Orthorhombic LaBiIn2O6 from first principles

This crystal was derived from LaBiAl2O6 (Cm; itself a constructed crystal) by replacing Al by In.

How was it computed?
We optimised the atoms and lattice with plane-wave r2SCAN in our DFT code, keeping the symmetry. We then ran the hybrid HSE06 (our DFT code) and the hybrid RS-DDH+SOC (our DFT code) on the result. For comparison we relaxed it with PBEsol (our DFT code).

Computing times, on virtual CPUs of a shared AMD EPYC server
Method | k-points | One run
r2SCAN (our DFT code) | 7×7×7 | 97 s on 1 CPU
PBEsol (our DFT code) | 7×7×7 | 58 s on 1 CPU
SCAN (VASP) | 7×7×7 | not given
TASK (VASP) | 7×7×7 | not given
HSE06 (our DFT code) | 4×4×4 | 80 s on 1 CPU
RS-DDH+SOC (our DFT code) | 4×4×4 | 3 min on 4 CPUs
One run is the wall time to compute the 10-atom cell from scratch, at fixed geometry with those k-points, plus any analysis of its bands, orbitals and charges, which differs between methods. One run of RS-DDH+SOC (our DFT code) leaves out the run for its permittivity.

A machine-learned potential finds that this structure, once disturbed, distorts and gains at least 7 meV per atom. RS-DDH is a range-separated dielectric-dependent hybrid on PBE, with a quarter of exact exchange within the Thomas-Fermi range and a share 1/ε∞ beyond it. By the cell's electronic permittivity in r2SCAN, 1/ε∞ is 19.5%.

Where are the atoms?
The crystal is orthorhombic, Imm2 (No. 44), with a = 5.784 Å, b = 8.298 Å, c = 5.852 Å. Its sites are O 2b (1/2, 0, 0.121), 2a (0, 0, 0.387), 8e (0.258, 0.324, 0.255); In 4d (0, 0.251, 0.496); La 2b (0, 1/2, 0.010); Bi 2a (0, 0, 0.949). La has 5 O at 2.28 to 2.54 Å; In has 6 O at 2.14 to 2.19 Å; Bi has 5 O at 2.32 to 2.56 Å.

What does the calculation predict?
Property | r2SCAN | HSE06 | PBEsol | RS-DDH+SOC
Band gap (eV) | 3.25 | 3.99 | 2.76 | 3.79
Formation energy (eV/atom) | −2.120 | n/a | −1.951 | n/a
Volume per atom (Å³) | 14.04 | n/a | 13.94 | n/a
Harmonic-mean electron mass (m_e) | 0.878 | n/a | 0.914 | n/a
Long-wavelength refractive index | 2.26 | n/a | 2.40 | n/a
Highest TO phonon at Γ (cm⁻¹) | 637 | n/a | 616 | n/a

In r2SCAN the gap is indirect; the valence edge is mainly O p.

What is known of its stability?
At 0 K, r2SCAN finds it unstable, with imaginary vibration at the zone centre (down to 78i cm⁻¹).